Relaxed crystal structures

Y3UN4 (I4/mmm), relaxed in r2SCAN:
{"group": "I4/mmm", "cell": {"a": 4.909, "c": 9.739}, "sites": [["Y", "2a", 0, 0, 0], ["Y", "4d", 0, 0.5, 0.25], ["U", "2b", 0, 0, 0.5], ["N", "4c", 0, 0.5, 0], ["N", "4e", 0, 0, 0.2625]]}

UHf3N4 (I4/mmm), relaxed in r2SCAN:
{"group": "I4/mmm", "cell": {"a": 4.619, "c": 9.208}, "sites": [["Hf", "2a", 0, 0, 0], ["Hf", "4d", 0, 0.5, 0.25], ["U", "2b", 0, 0, 0.5], ["N", "4c", 0, 0.5, 0], ["N", "4e", 0, 0, 0.2464]]}

Be4UN4 (I4/m), relaxed in r2SCAN:
{"group": "I4/m", "cell": {"a": 7.198, "c": 2.941}, "sites": [["U", "2a", 0, 0, 0], ["Be", "8h", 0.1777, 0.3563, 0], ["N", "8h", 0.4127, 0.2387, 0]]}

UTi4N5 (R-3m), relaxed in r2SCAN:
{"group": "R-3m", "cell": {"a": 3.035, "c": 38.769}, "sites": [["U", "3a", 0, 0, 0], ["Ti", "6c", 0, 0, 0.1974], ["Ti", "6c", 0, 0, 0.4054], ["N", "6c", 0, 0, 0.1043], ["N", "6c", 0, 0, 0.2901], ["N", "3b", 0, 0, 0.5]]}

UTa4N5 (R-3m), relaxed in r2SCAN:
{"group": "R-3m", "cell": {"a": 2.99, "c": 43.685}, "sites": [["U", "3a", 0, 0, 0], ["Ta", "6c", 0, 0, 0.2642], ["Ta", "6c", 0, 0, 0.1987], ["N", "6c", 0, 0, 0.373], ["N", "6c", 0, 0, 0.4358], ["N", "3b", 0, 0, 0.5]]}

Be4UN4 (P-3m1), relaxed in r2SCAN:
{"group": "P-3m1", "cell": {"a": 2.949, "c": 10.2}, "sites": [["U", "1a", 0, 0, 0], ["N", "2d", "1/3", "2/3", 0.1605], ["Be", "2d", "1/3", "2/3", 0.7625], ["N", "2d", "1/3", "2/3", 0.6044], ["Be", "2d", "1/3", "2/3", 0.4333]]}

UTa4N5 (R-3m), relaxed in r2SCAN:
{"group": "R-3m", "cell": {"a": 2.997, "c": 43.247}, "sites": [["U", "3a", 0, 0, 0], ["Ta", "6c", 0, 0, 0.2636], ["Ta", "6c", 0, 0, 0.1344], ["N", "6c", 0, 0, 0.3735], ["N", "6c", 0, 0, 0.436], ["N", "3b", 0, 0, 0.5]]}

UNbN2 (R-3m), relaxed in r2SCAN:
{"group": "R-3m", "cell": {"a": 3.237, "c": 16.494}, "sites": [["U", "3a", 0, 0, 0], ["Nb", "3b", 0, 0, 0.5], ["N", "6c", 0, 0, 0.2396]]}
